Relaxed structures from a DFT study of Li on Ga's site in Ga2O3 (C2/m)

They can include metastable forms and reference structures, such as a clean host or a free molecule. Learned potentials proposed many of the starting structures, and made any amorphous part.

A periodic cell (Ga67LiO102, charge -2), relaxed in HSE06:
170
Lattice="-3.3507 -4.5598 -11.2842 -1.3888 -12.1593 5.641 -10.8679 6.0797 -5.6454" pbc="T T T"
Ga -13.529 1.516 -15.267
O -13.065 -4.562 -13.501
O -13.071 -1.52 -13.498
O -13.068 1.515 -13.495
Ga -10.171 -3.037 -12.949
Ga -10.187 0.003 -12.947
O -9.18 -4.55 -12.655
O -9.19 -1.512 -12.666
Ga -13.397 -6.082 -12.342
Ga -13.405 -3.044 -12.339
Ga -13.435 -0.001 -12.336
O -11.515 -6.079 -11.658
O -11.521 -3.038 -11.664
O -11.535 0.001 -11.657
O -5.384 -4.556 -11.649
O -13.568 -7.605 -10.929
O -7.437 -6.076 -10.927
O -13.558 -4.561 -10.934
O -7.436 -3.033 -10.928
O -13.579 -1.517 -10.931
Ga -11.684 -10.637 -10.242
Ga -11.681 -7.598 -10.24
Ga -5.56 -6.079 -10.228
Ga -11.664 -4.561 -10.229
Ga -5.555 -3.035 -10.229
Ga -11.686 -1.522 -10.245
Ga -11.693 1.518 -10.247
O -9.779 -7.596 -9.932
O -3.639 -6.085 -9.926
O -9.756 -4.558 -9.926
O -9.782 -1.521 -9.944
O -9.783 1.511 -9.912
Ga -8.784 -9.101 -9.602
Ga -8.766 -6.08 -9.58
Ga -8.768 -3.034 -9.584
Ga -8.79 -0.013 -9.61
O -12.02 -12.16 -9.085
O -12.032 -9.123 -9.082
O -5.853 -7.616 -9.094
O -12.042 -6.088 -9.093
O -5.865 -4.557 -9.085
O -12.041 -3.031 -9.096
O -5.842 -1.499 -9.096
O -12.035 0.002 -9.087
O -12.04 3.036 -9.087
O -8.186 -6.18 -7.898
O -8.186 -2.938 -7.903
O -8.333 -12.151 -7.835
O -8.336 -9.129 -7.831
O -8.333 0.01 -7.842
Ga -5.435 -10.639 -7.305
Ga -11.571 -9.109 -7.305
Ga -5.453 -7.598 -7.307
Ga -11.546 -6.051 -7.31
Ga -5.517 -4.56 -7.277
Ga -11.543 -3.067 -7.312
Ga -5.445 -1.521 -7.309
Ga -11.563 -0.009 -7.313
Ga -11.573 3.036 -7.316
O -4.446 -12.159 -7.016
O -10.594 -10.638 -7.013
O -4.445 -9.121 -7.024
O -10.589 -7.597 -7.024
O -4.466 -6.075 -7.033
O -10.602 -4.559 -7.046
O -4.463 -3.047 -7.033
O -10.583 -1.522 -7.03
O -10.587 1.52 -7.022
O -10.586 4.555 -7.019
Li -8.636 -4.558 -6.778
Ga -8.666 -13.674 -6.675
Ga -8.676 -10.624 -6.669
Ga -8.656 -7.528 -6.701
Ga -2.564 -3.048 -6.689
Ga -8.65 -1.589 -6.706
Ga -8.667 1.506 -6.685
O -6.77 -13.672 -6.013
O -6.768 -10.654 -6.003
O -12.922 -9.128 -6.012
O -6.75 -7.647 -5.989
O -12.914 -6.094 -6.005
O -6.746 -1.471 -5.995
O -6.765 1.542 -6.009
O -6.703 -4.56 -5.898
O -8.832 -12.165 -5.27
O -8.828 -9.167 -5.265
O -2.719 -4.561 -5.281
O -2.713 -1.524 -5.278
O -8.82 0.044 -5.278
O -8.829 3.048 -5.281
O -8.81 -6.233 -5.219
O -8.807 -2.889 -5.225
Ga -6.926 -12.146 -4.605
Ga -6.939 -9.104 -4.597
Ga -13.077 -7.601 -4.606
Ga -6.978 -6.051 -4.624
Ga -6.977 -3.065 -4.626
Ga -6.937 -0.01 -4.603
Ga -6.935 3.038 -4.604
O -5.021 -15.198 -4.283
O -5.007 -12.155 -4.277
O -5.012 -9.13 -4.264
O -11.182 -7.615 -4.258
O -11.149 -4.566 -4.259
O -11.173 -1.518 -4.262
O -5.016 0.021 -4.269
O -11.153 1.51 -4.282
O -5.036 -6.087 -4.24
O -5.037 -3.026 -4.243
Ga -4.036 -13.681 -3.982
Ga -4.018 -10.64 -3.979
Ga -10.174 -9.127 -3.988
Ga -4.049 -7.598 -3.975
Ga -10.154 -6.098 -4.005
Ga -4.072 -4.555 -3.983
Ga -10.148 -3.038 -4.009
Ga -4.055 -1.512 -3.975
Ga -10.16 -0.011 -3.997
Ga -10.175 3.034 -3.989
O -7.257 -10.636 -3.436
O -7.242 -7.608 -3.421
O -7.321 -4.559 -3.404
O -7.243 -1.506 -3.427
O -7.268 1.527 -3.441
O -3.591 -13.688 -2.205
O -3.575 -10.642 -2.201
O -9.726 -9.124 -2.206
O -3.588 -7.596 -2.197
O -9.738 -6.089 -2.205
O -3.593 -4.554 -2.203
O -9.733 -3.042 -2.21
O -3.583 -1.508 -2.202
O -3.581 1.53 -2.201
Ga -6.812 -10.639 -1.661
Ga -6.809 -7.6 -1.657
Ga -6.825 -4.557 -1.657
Ga -6.81 -1.516 -1.66
O -5.826 -12.16 -1.378
O -5.822 -9.121 -1.355
O -11.971 -4.563 -1.374
O -5.833 -3.04 -1.36
O -5.835 -6.074 -1.345
Ga -10.058 -7.604 -1.053
Ga -10.056 -4.563 -1.063
Ga -3.921 -12.164 -1.045
Ga -3.912 -9.119 -1.041
Ga -3.927 -6.071 -1.043
Ga -3.926 -3.03 -1.041
Ga -3.923 0.008 -1.032
O -2.041 -9.107 -0.358
O -8.161 -7.598 -0.365
O -2.04 -6.074 -0.367
O -8.173 -4.566 -0.363
O -2.04 -3.042 -0.371
O -4.081 -10.635 0.364
O -4.09 -7.59 0.373
O -10.221 -6.085 0.362
O -4.09 -4.557 0.375
Ga -2.181 -10.642 1.036
Ga -2.2 -7.605 1.045
Ga -2.197 -4.567 1.041
O -6.409 -9.107 1.377
O -6.422 -6.068 1.381
Ga -5.417 -10.625 1.666
Ga -5.429 -7.583 1.674
O -2.55 -12.158 2.202
O -2.546 -9.126 2.205
O -2.545 -6.083 2.205
Ga -2.088 -12.161 3.974
Ga -2.081 -9.12 3.975

A periodic cell (Ga67LiO102, net moment 2 μB), relaxed in HSE06:
170
Lattice="-3.3507 -4.5598 -11.2842 -1.3888 -12.1593 5.641 -10.8679 6.0797 -5.6454" pbc="T T T"
Ga -13.518 1.521 -15.266
O -13.061 -4.561 -13.486
O -13.066 -1.511 -13.498
O -13.059 1.528 -13.493
Ga -10.164 -3.034 -12.964
Ga -10.179 0.001 -12.948
O -9.188 -1.514 -12.66
O -9.19 -4.554 -12.648
Ga -13.408 -6.081 -12.332
Ga -13.398 -3.03 -12.347
Ga -13.401 0.01 -12.333
O -11.504 -6.084 -11.652
O -11.513 -3.036 -11.669
O -5.397 -4.564 -11.633
O -11.518 0.001 -11.649
O -13.557 -7.574 -10.896
O -7.446 -6.087 -10.911
O -13.546 -4.586 -10.901
O -7.446 -3.04 -10.918
O -13.564 -1.524 -10.928
Ga -11.669 -7.641 -10.32
Ga -11.655 -4.495 -10.29
Ga -11.681 -10.654 -10.243
Ga -5.552 -6.083 -10.235
Ga -5.563 -3.042 -10.231
Ga -11.684 -1.5 -10.222
Ga -11.682 1.536 -10.24
O -3.635 -6.077 -9.92
O -9.769 -4.567 -9.909
O -9.769 -1.52 -9.921
O -9.765 1.518 -9.928
O -9.803 -7.584 -9.823
Ga -8.783 -9.115 -9.617
Ga -8.766 -6.074 -9.6
Ga -8.78 -3.036 -9.61
Ga -8.782 -0.002 -9.624
O -12.031 -12.158 -9.083
O -12.006 -9.109 -9.094
O -5.877 -7.607 -9.079
O -11.94 -6.081 -9.071
O -5.899 -4.567 -9.078
O -12.008 -3.031 -9.089
O -5.883 -1.515 -9.083
O -12.023 0.017 -9.078
O -11.986 3.066 -9.094
O -8.272 -3.025 -7.856
O -8.322 0.003 -7.853
O -8.332 -12.149 -7.85
O -8.341 -9.107 -7.84
O -8.285 -6.104 -7.84
Ga -5.434 -10.647 -7.309
Ga -11.629 -9.136 -7.315
Ga -5.403 -7.603 -7.31
Ga -5.459 -4.562 -7.301
Ga -11.521 -3.106 -7.3
Ga -5.431 -1.512 -7.304
Ga -11.558 -0.014 -7.302
Ga -11.562 3.039 -7.313
Li -11.618 -5.997 -7.124
O -4.447 -12.165 -7.013
O -10.591 -10.628 -7.026
O -4.434 -9.132 -7.013
O -4.444 -6.071 -7.017
O -10.523 -4.558 -7.01
O -4.464 -3.046 -7.021
O -10.572 -1.528 -7.027
O -10.578 1.518 -7.02
O -10.567 4.557 -7.024
O -10.573 -7.618 -6.919
Ga -8.664 -13.675 -6.692
Ga -8.672 -10.637 -6.686
Ga -8.576 -7.593 -6.659
Ga -8.705 -4.556 -6.707
Ga -2.563 -3.033 -6.68
Ga -8.668 -1.523 -6.694
Ga -8.665 1.519 -6.7
O -6.781 -13.681 -6.012
O -6.773 -10.642 -6.011
O -12.929 -9.129 -6.015
O -6.732 -7.614 -5.999
O -6.791 -4.562 -6.001
O -6.772 -1.505 -6.005
O -6.774 1.529 -6.017
O -12.993 -6.082 -5.901
O -8.83 -12.154 -5.284
O -8.803 -9.128 -5.279
O -8.795 -6.107 -5.277
O -2.704 -4.564 -5.274
O -8.817 -3.015 -5.265
O -2.748 -1.567 -5.273
O -8.826 0.009 -5.283
O -8.825 3.044 -5.292
Ga -6.94 -12.16 -4.603
Ga -6.922 -9.129 -4.585
Ga -13.106 -7.551 -4.62
Ga -6.93 -6.072 -4.589
Ga -6.952 -3.039 -4.604
Ga -6.942 0.001 -4.607
Ga -6.942 3.039 -4.605
O -11.118 -7.609 -4.455
O -5.037 -15.206 -4.271
O -5.03 -12.159 -4.282
O -5.016 -9.12 -4.277
O -5.024 -6.079 -4.267
O -5.05 -3.048 -4.253
O -11.154 -1.516 -4.267
O -5.038 0.01 -4.261
O -11.15 1.52 -4.271
O -11.159 -4.559 -4.245
Ga -4.062 -13.685 -3.977
Ga -4.046 -10.641 -3.977
Ga -10.162 -9.127 -4.002
Ga -4.034 -7.598 -3.979
Ga -10.169 -6.076 -4.027
Ga -4.042 -4.556 -3.977
Ga -10.171 -3.04 -3.987
Ga -4.068 -1.521 -3.974
Ga -10.163 0 -3.982
Ga -10.165 3.042 -3.992
O -7.268 -10.644 -3.434
O -7.265 -7.603 -3.439
O -7.289 -4.559 -3.434
O -7.276 -1.515 -3.437
O -7.288 1.524 -3.446
O -3.58 -13.683 -2.213
O -3.567 -10.645 -2.216
O -9.728 -9.114 -2.227
O -3.586 -7.596 -2.206
O -9.735 -6.097 -2.237
O -3.592 -4.554 -2.199
O -9.717 -3.042 -2.2
O -3.61 -1.521 -2.197
O -3.599 1.525 -2.202
Ga -6.803 -10.646 -1.658
Ga -6.813 -7.604 -1.665
Ga -6.811 -4.563 -1.674
Ga -6.815 -1.517 -1.671
O -5.814 -12.163 -1.372
O -5.826 -9.119 -1.379
O -5.834 -6.08 -1.369
O -11.966 -4.556 -1.346
O -5.848 -3.041 -1.329
Ga -10.051 -7.603 -1.059
Ga -10.062 -4.576 -1.079
Ga -3.881 -12.158 -1.037
Ga -3.907 -9.125 -1.045
Ga -3.92 -6.083 -1.045
Ga -3.925 -3.038 -1.038
Ga -3.927 0.004 -1.045
O -2.032 -9.11 -0.37
O -8.166 -7.594 -0.374
O -2.037 -6.07 -0.362
O -8.168 -4.565 -0.382
O -2.035 -3.037 -0.366
O -4.122 -10.594 0.363
O -4.088 -7.584 0.362
O -10.213 -6.07 0.354
O -4.096 -4.547 0.373
Ga -2.209 -10.674 1.025
Ga -2.195 -7.617 1.037
Ga -2.194 -4.568 1.044
O -6.43 -9.104 1.377
O -6.421 -6.071 1.369
Ga -5.438 -10.626 1.661
Ga -5.427 -7.593 1.656
O -2.538 -9.132 2.197
O -2.539 -6.085 2.202
O -2.557 -12.163 2.258
Ga -2.083 -12.159 4.008
Ga -2.089 -9.124 3.968

A periodic cell (Ga67LiO102, charge +1, net moment 3 μB), relaxed in HSE06:
170
Lattice="-3.3507 -4.5598 -11.2842 -1.3888 -12.1593 5.641 -10.8679 6.0797 -5.6454" pbc="T T T"
Ga -13.533 1.519 -15.261
Ga -13.532 -1.523 -15.249
O -13.049 -4.561 -13.489
O -13.054 -1.518 -13.486
O -13.066 1.518 -13.496
Ga -10.177 -0.005 -12.951
Ga -10.181 -3.043 -12.941
O -9.194 -4.563 -12.656
O -9.19 -1.524 -12.665
Ga -13.402 -6.062 -12.328
Ga -13.393 -3.038 -12.328
Ga -13.399 0 -12.324
O -5.381 -4.558 -11.665
O -11.52 -6.093 -11.635
O -11.519 -3.042 -11.638
O -11.514 0.004 -11.648
O -13.566 -7.594 -10.898
O -7.431 -6.078 -10.94
O -13.559 -4.572 -10.909
O -7.441 -3.047 -10.925
O -13.563 -1.522 -10.915
Ga -11.667 -10.634 -10.236
Ga -11.67 -7.584 -10.218
Ga -5.551 -6.084 -10.243
Ga -11.679 -4.558 -10.227
Ga -5.556 -3.04 -10.246
Ga -11.679 -1.522 -10.23
Ga -11.675 1.518 -10.244
O -3.63 -6.083 -9.955
O -9.774 -7.606 -9.915
O -9.778 -4.56 -9.911
O -9.769 -1.528 -9.915
O -9.757 1.521 -9.913
Ga -8.784 -6.081 -9.661
Ga -8.772 -9.116 -9.62
Ga -8.78 -3.048 -9.621
Ga -8.782 -0.011 -9.631
O -12.022 -12.154 -9.09
O -12 -9.107 -9.073
O -5.875 -7.602 -9.085
O -5.874 -4.563 -9.092
O -12.005 -3.049 -9.06
O -5.897 -1.523 -9.09
O -12.012 0.005 -9.08
O -11.996 3.056 -9.093
O -11.977 -6.077 -9.035
O -8.325 -12.158 -7.852
O -8.352 -6.083 -7.897
O -8.327 -0.014 -7.853
O -8.363 -9.096 -7.837
O -8.366 -3.071 -7.836
Ga -5.43 -10.645 -7.302
Ga -11.573 -9.132 -7.292
Ga -5.409 -7.612 -7.31
Ga -11.578 -6.079 -7.25
Ga -5.421 -4.562 -7.314
Ga -11.575 -3.03 -7.285
Ga -5.454 -1.521 -7.311
Ga -11.563 0.004 -7.304
Ga -11.557 3.043 -7.315
O -10.541 4.579 -7.106
O -4.441 -12.168 -7.01
O -10.581 -10.644 -7.014
O -4.425 -9.136 -7.019
O -4.432 -6.083 -7.03
O -4.446 -3.031 -7.036
O -10.582 -1.517 -7.002
O -10.574 1.526 -7.016
O -10.628 -7.608 -6.82
O -10.628 -4.554 -6.814
Ga -8.667 -13.678 -6.695
Ga -8.663 -10.634 -6.696
Ga -8.629 -7.562 -6.665
Ga -8.633 -4.606 -6.664
Ga -2.554 -3.048 -6.696
Ga -8.668 -1.538 -6.693
Ga -8.668 1.495 -6.695
O -6.771 -13.692 -6.018
O -6.775 -10.651 -6.012
O -12.933 -9.121 -6.014
O -6.732 -7.647 -6.014
O -12.958 -6.079 -6.005
O -6.738 -4.521 -6.013
O -6.786 -1.516 -6.009
O -6.793 1.534 -6.008
O -8.731 -6.084 -5.383
O -8.828 -12.168 -5.288
O -8.809 -9.131 -5.28
O -2.704 -4.561 -5.276
O -8.814 -3.035 -5.273
O -2.742 -1.518 -5.286
O -8.835 0.002 -5.282
O -8.835 3.043 -5.269
Ga -6.948 -12.155 -4.601
Ga -6.925 -9.115 -4.607
Ga -13.153 -7.601 -4.637
Ga -6.971 -6.081 -4.604
Ga -6.934 -3.05 -4.601
Ga -6.961 -0.009 -4.594
Ga -6.945 3.03 -4.582
O -11.155 -7.621 -4.392
O -11.159 -4.542 -4.384
O -5.023 -15.198 -4.314
O -5.037 -12.155 -4.272
O -5.025 -9.119 -4.264
O -5.047 -6.079 -4.274
O -5.036 -3.045 -4.263
O -11.15 -1.526 -4.261
O -5.056 0.001 -4.272
O -11.157 1.518 -4.273
Li -10.046 -6.081 -4.138
Ga -4.064 -13.675 -3.97
Ga -4.045 -10.638 -3.979
Ga -10.111 -9.15 -3.981
Ga -4.05 -7.591 -3.985
Ga -4.05 -4.567 -3.983
Ga -10.114 -3.015 -3.971
Ga -4.074 -1.517 -3.978
Ga -10.171 0.001 -3.977
O -7.294 -10.633 -3.445
O -7.298 -7.599 -3.433
O -7.3 -4.563 -3.426
O -7.294 -1.529 -3.435
O -7.291 1.516 -3.433
O -3.594 -13.679 -2.205
O -3.595 -10.637 -2.204
O -9.734 -9.112 -2.202
O -3.589 -7.592 -2.21
O -9.812 -6.078 -2.221
O -3.58 -4.557 -2.209
O -9.728 -3.049 -2.193
O -3.576 -1.512 -2.217
O -3.589 1.52 -2.214
Ga -6.844 -10.633 -1.67
Ga -6.811 -7.595 -1.671
Ga -6.804 -4.553 -1.665
Ga -6.832 -1.521 -1.662
O -11.929 -4.573 -1.463
O -5.862 -12.156 -1.383
O -5.848 -9.12 -1.371
O -5.829 -6.076 -1.365
O -5.831 -3.032 -1.365
Ga -3.966 -12.156 -1.069
Ga -3.944 -9.105 -1.061
Ga -3.914 -3.035 -1.057
Ga -3.929 0.002 -1.054
Ga -10.065 -7.651 -0.97
Ga -3.919 -6.074 -1.046
Ga -10.063 -4.507 -0.962
O -2.066 -9.118 -0.363
O -8.181 -7.567 -0.392
O -2.034 -6.08 -0.359
O -8.176 -4.581 -0.383
O -2.024 -3.03 -0.376
O -4.134 -10.638 0.358
O -4.09 -7.599 0.364
O -10.227 -6.071 0.364
O -4.08 -4.552 0.364
Ga -2.289 -10.636 1.01
Ga -2.199 -7.599 1.046
Ga -2.199 -4.564 1.047
O -6.433 -9.107 1.364
O -6.413 -6.074 1.368
Ga -5.469 -10.636 1.663
Ga -5.43 -7.595 1.658
O -2.511 -12.158 2.179
O -2.524 -9.135 2.198
O -2.54 -6.085 2.208
Ga -2.1 -12.157 3.962
Ga -2.082 -9.12 3.976

A periodic cell (Ga67LiO102, net moment 2 μB), relaxed in HSE06:
170
Lattice="-3.3507 -4.5598 -11.2842 -1.3888 -12.1593 5.641 -10.8679 6.0797 -5.6454" pbc="T T T"
Ga -13.526 1.515 -15.261
O -13.057 -4.574 -13.487
O -13.06 -1.524 -13.495
O -13.071 1.514 -13.487
Ga -10.179 -3.043 -12.949
Ga -10.176 -0.006 -12.943
O -9.187 -4.561 -12.659
O -9.189 -1.525 -12.653
Ga -13.406 -6.094 -12.322
Ga -13.393 -3.047 -12.336
Ga -13.401 -0.007 -12.33
O -5.378 -4.559 -11.665
O -11.513 -6.081 -11.641
O -11.517 -3.041 -11.645
O -11.517 0 -11.644
O -13.56 -7.592 -10.921
O -7.435 -6.078 -10.938
O -13.557 -4.573 -10.912
O -7.441 -3.046 -10.922
O -13.565 -1.525 -10.919
Ga -11.69 -10.635 -10.227
Ga -11.682 -7.603 -10.238
Ga -5.55 -6.083 -10.245
Ga -11.678 -4.568 -10.233
Ga -5.552 -3.045 -10.247
Ga -11.681 -1.525 -10.235
Ga -11.682 1.518 -10.24
O -9.776 -7.6 -9.905
O -3.64 -6.085 -9.929
O -9.776 -4.556 -9.912
O -9.77 -1.525 -9.911
O -9.764 1.525 -9.914
Ga -8.785 -6.079 -9.654
Ga -8.786 -9.115 -9.617
Ga -8.779 -3.044 -9.618
Ga -8.785 -0.003 -9.624
O -12.026 -12.158 -9.07
O -12.004 -9.104 -9.055
O -5.888 -7.603 -9.085
O -5.885 -4.564 -9.09
O -12.006 -3.052 -9.067
O -5.904 -1.526 -9.087
O -12.017 0 -9.08
O -12.005 3.054 -9.091
O -11.974 -6.082 -9.039
O -8.328 -12.157 -7.85
O -8.353 -6.079 -7.89
O -8.366 -9.095 -7.835
O -8.368 -3.065 -7.834
O -8.337 -0.001 -7.846
Ga -5.441 -13.677 -7.304
Ga -5.43 -10.643 -7.305
Ga -11.569 -9.13 -7.286
Ga -5.413 -7.611 -7.314
Ga -11.57 -6.082 -7.254
Ga -5.423 -4.562 -7.315
Ga -11.577 -3.033 -7.291
Ga -5.449 -1.522 -7.313
Ga -11.57 0.001 -7.304
Ga -11.57 3.039 -7.307
O -10.572 4.552 -7.065
O -4.447 -12.164 -7.016
O -10.581 -10.645 -7.001
O -4.427 -9.134 -7.024
O -4.437 -6.084 -7.028
O -4.446 -3.033 -7.032
O -10.587 -1.52 -7.005
O -10.585 1.52 -7.019
O -10.623 -7.608 -6.82
O -10.626 -4.552 -6.828
Ga -8.669 -13.676 -6.69
Ga -8.663 -10.631 -6.694
Ga -8.631 -7.557 -6.654
Ga -8.637 -4.604 -6.653
Ga -2.551 -3.048 -6.699
Ga -8.67 -1.528 -6.692
Ga -8.677 1.526 -6.685
O -6.781 -13.682 -6.011
O -6.774 -10.652 -6.015
O -12.931 -9.12 -6.009
O -6.734 -7.65 -6.019
O -12.953 -6.079 -6.008
O -6.739 -4.515 -6.017
O -6.783 -1.513 -6.013
O -6.789 1.52 -6.011
O -8.734 -6.081 -5.368
O -8.832 -12.163 -5.282
O -8.808 -9.134 -5.28
O -2.705 -4.563 -5.273
O -8.814 -3.029 -5.277
O -2.734 -1.516 -5.288
O -8.839 -0.001 -5.279
O -8.834 3.04 -5.293
Ga -6.946 -12.161 -4.6
Ga -6.917 -9.12 -4.61
Ga -13.143 -7.598 -4.629
Ga -6.981 -6.079 -4.587
Ga -6.925 -3.042 -4.606
Ga -6.958 0.002 -4.6
Ga -6.957 3.05 -4.603
O -11.149 -7.607 -4.381
O -11.153 -4.554 -4.376
O -5.032 -15.203 -4.287
O -5.033 -12.166 -4.272
O -5.015 -9.13 -4.274
O -5.046 -6.082 -4.28
O -5.025 -3.038 -4.272
O -11.155 -1.528 -4.269
O -5.048 0.003 -4.273
O -11.16 1.518 -4.273
Ga -4.042 -13.687 -3.993
Ga -4.04 -10.649 -3.983
Ga -10.115 -9.143 -3.986
Ga -4.055 -7.595 -3.987
Li -9.985 -6.081 -3.986
Ga -4.056 -4.568 -3.983
Ga -10.117 -3.019 -3.979
Ga -4.064 -1.514 -3.978
Ga -10.176 -0.001 -3.976
Ga -10.165 3.038 -3.989
O -7.283 -10.641 -3.447
O -7.264 -7.616 -3.442
O -7.265 -4.544 -3.436
O -7.282 -1.521 -3.441
O -7.288 1.524 -3.44
O -3.594 -13.682 -2.214
O -3.596 -10.638 -2.206
O -9.722 -9.116 -2.216
O -3.593 -7.594 -2.211
O -9.715 -6.082 -2.176
O -3.588 -4.561 -2.208
O -9.716 -3.049 -2.21
O -3.579 -1.517 -2.214
O -3.587 1.523 -2.211
Ga -6.842 -10.634 -1.67
Ga -6.841 -7.593 -1.665
Ga -6.833 -4.558 -1.66
Ga -6.827 -1.52 -1.666
O -5.856 -12.157 -1.383
O -5.851 -9.118 -1.375
O -5.844 -6.078 -1.369
O -11.957 -4.549 -1.423
O -5.837 -3.037 -1.37
Ga -3.958 -12.161 -1.074
Ga -3.951 -9.108 -1.06
Ga -10.033 -7.554 -1.09
Ga -10.029 -4.612 -1.087
Ga -3.928 -3.04 -1.054
Ga -3.919 0.001 -1.053
Ga -3.936 -6.077 -1.046
O -2.068 -9.119 -0.366
O -2.044 -6.084 -0.361
O -2.042 -3.044 -0.369
O -8.159 -7.609 -0.347
O -8.154 -4.547 -0.342
O -4.13 -10.638 0.358
O -4.098 -7.6 0.364
O -10.212 -6.071 0.405
O -4.093 -4.56 0.366
Ga -2.283 -10.64 1.016
Ga -2.205 -7.6 1.043
Ga -2.205 -4.562 1.045
O -6.434 -9.112 1.376
O -6.424 -6.075 1.381
Ga -5.465 -10.634 1.665
Ga -5.442 -7.595 1.66
O -2.514 -12.158 2.185
O -2.529 -9.132 2.197
O -2.543 -6.084 2.205
Ga -2.062 -12.158 3.967

A periodic cell (Ga67LiO102, charge -1, net moment 1 μB), relaxed in HSE06:
170
Lattice="-3.3507 -4.5598 -11.2842 -1.3888 -12.1593 5.641 -10.8679 6.0797 -5.6454" pbc="T T T"
Ga -13.521 1.52 -15.269
O -13.076 -4.556 -13.487
O -13.076 -1.516 -13.497
O -13.077 1.516 -13.494
Ga -10.169 -3.025 -12.961
Ga -10.182 0.028 -12.945
O -9.193 -4.548 -12.65
O -9.197 -1.502 -12.659
Ga -13.406 -6.081 -12.331
Ga -13.418 -3.029 -12.345
Ga -13.42 0.005 -12.334
O -11.508 -6.075 -11.66
O -11.522 -3.034 -11.67
O -11.527 -0.002 -11.651
O -5.396 -4.559 -11.636
O -13.552 -7.569 -10.898
O -7.445 -6.081 -10.917
O -13.558 -4.579 -10.903
O -7.447 -3.038 -10.917
O -13.577 -1.526 -10.928
Ga -11.657 -7.651 -10.288
Ga -11.656 -4.5 -10.291
Ga -11.683 1.543 -10.255
Ga -11.688 -10.646 -10.225
Ga -5.556 -6.081 -10.237
Ga -5.558 -3.039 -10.235
Ga -11.689 -1.501 -10.228
O -9.768 -7.591 -9.915
O -3.642 -6.078 -9.915
O -9.769 -4.567 -9.915
O -9.772 -1.522 -9.92
O -9.773 1.515 -9.916
Ga -8.779 -9.118 -9.611
Ga -8.77 -6.079 -9.595
Ga -8.782 -3.038 -9.609
Ga -8.785 -0.002 -9.625
O -12.036 -12.161 -9.08
O -12.015 -9.119 -9.091
O -5.879 -7.609 -9.09
O -11.961 -6.074 -9.081
O -5.888 -4.56 -9.083
O -12.013 -3.031 -9.094
O -5.875 -1.515 -9.081
O -12.027 0.016 -9.086
O -12.025 3.052 -9.091
O -8.268 -9.137 -7.859
O -8.23 -6.08 -7.857
O -8.269 -3.021 -7.857
O -8.326 0 -7.851
O -8.326 -12.157 -7.849
Ga -5.445 -10.648 -7.313
Ga -11.531 -9.037 -7.301
Ga -5.462 -7.605 -7.305
Ga -5.459 -4.561 -7.302
Ga -11.525 -3.114 -7.305
Ga -5.42 -1.515 -7.301
Ga -11.559 -0.015 -7.312
Ga -11.565 3.038 -7.322
Li -11.533 -6.077 -7.09
O -4.45 -12.165 -7.016
O -10.58 -10.621 -7.03
O -4.459 -9.124 -7.016
O -10.519 -7.601 -7.019
O -4.467 -6.085 -7.017
O -10.517 -4.554 -7.019
O -4.453 -3.049 -7.022
O -10.576 -1.531 -7.032
O -10.58 1.516 -7.021
O -10.576 4.554 -6.996
Ga -8.672 -13.672 -6.687
Ga -8.675 -10.629 -6.693
Ga -8.703 -7.592 -6.713
Ga -8.701 -4.567 -6.714
Ga -2.535 -3.035 -6.686
Ga -8.67 -1.527 -6.694
Ga -8.666 1.518 -6.696
O -6.779 -13.685 -6.013
O -6.776 -10.655 -6.007
O -12.91 -9.13 -6.019
O -6.79 -7.613 -6.002
O -6.79 -4.55 -6.002
O -6.767 -1.502 -6.008
O -6.77 1.522 -6.011
O -12.982 -6.08 -5.896
O -8.831 -12.167 -5.28
O -8.819 -9.155 -5.266
O -8.812 -6.082 -5.27
O -2.712 -4.573 -5.281
O -8.816 -3.005 -5.267
O -2.738 -1.565 -5.279
O -8.828 0.009 -5.283
O -8.828 3.039 -5.284
Ga -6.942 -12.157 -4.603
Ga -6.953 -9.12 -4.599
Ga -13.082 -7.559 -4.619
Ga -6.958 -6.081 -4.606
Ga -6.95 -3.04 -4.605
Ga -6.937 0.001 -4.608
Ga -6.945 3.042 -4.602
O -5.031 -15.202 -4.277
O -5.029 -12.16 -4.284
O -5.035 -9.117 -4.281
O -5.04 -6.078 -4.273
O -5.045 -3.043 -4.261
O -11.153 -1.52 -4.272
O -5.033 0.007 -4.26
O -11.154 1.518 -4.277
O -11.169 -7.606 -4.242
O -11.165 -4.558 -4.238
Ga -4.055 -13.683 -3.98
Ga -4.059 -10.635 -3.979
Ga -10.176 -9.121 -3.993
Ga -4.053 -7.597 -3.982
Ga -10.18 -6.084 -4.017
Ga -4.05 -4.559 -3.984
Ga -10.169 -3.045 -3.99
Ga -4.053 -1.522 -3.979
Ga -10.167 -0.002 -3.985
Ga -10.174 3.041 -3.991
O -7.264 -10.646 -3.433
O -7.28 -7.602 -3.434
O -7.288 -4.558 -3.438
O -7.277 -1.511 -3.44
O -7.286 1.523 -3.445
O -3.581 -13.68 -2.216
O -3.58 -10.639 -2.217
O -9.715 -9.126 -2.212
O -3.597 -7.596 -2.21
O -9.719 -6.086 -2.223
O -3.599 -4.559 -2.206
O -9.719 -3.039 -2.203
O -3.61 -1.519 -2.199
O -3.608 1.528 -2.198
Ga -6.802 -10.647 -1.658
Ga -6.825 -7.602 -1.663
Ga -6.816 -4.56 -1.676
Ga -6.816 -1.513 -1.671
O -5.808 -12.162 -1.369
O -5.833 -9.115 -1.376
O -5.84 -6.08 -1.371
O -11.962 -4.557 -1.35
O -5.842 -3.039 -1.366
Ga -10.053 -7.602 -1.065
Ga -10.054 -4.574 -1.074
Ga -3.866 -12.16 -1.037
Ga -3.914 -9.124 -1.044
Ga -3.926 -6.082 -1.047
Ga -3.928 -3.039 -1.042
Ga -3.928 0.004 -1.044
O -2.035 -9.108 -0.375
O -8.17 -7.597 -0.366
O -2.037 -6.075 -0.371
O -8.168 -4.561 -0.383
O -2.038 -3.04 -0.371
O -4.123 -10.591 0.362
O -4.091 -7.586 0.361
O -10.217 -6.073 0.356
O -4.093 -4.557 0.363
Ga -2.21 -10.681 1.027
Ga -2.194 -7.622 1.029
Ga -2.199 -4.569 1.038
O -6.431 -9.106 1.378
O -6.421 -6.075 1.365
Ga -5.436 -10.628 1.662
Ga -5.429 -7.593 1.66
O -2.539 -9.132 2.195
O -2.529 -6.093 2.193
O -2.59 -12.158 2.262
Ga -2.082 -12.162 4.001
Ga -2.088 -9.126 3.967
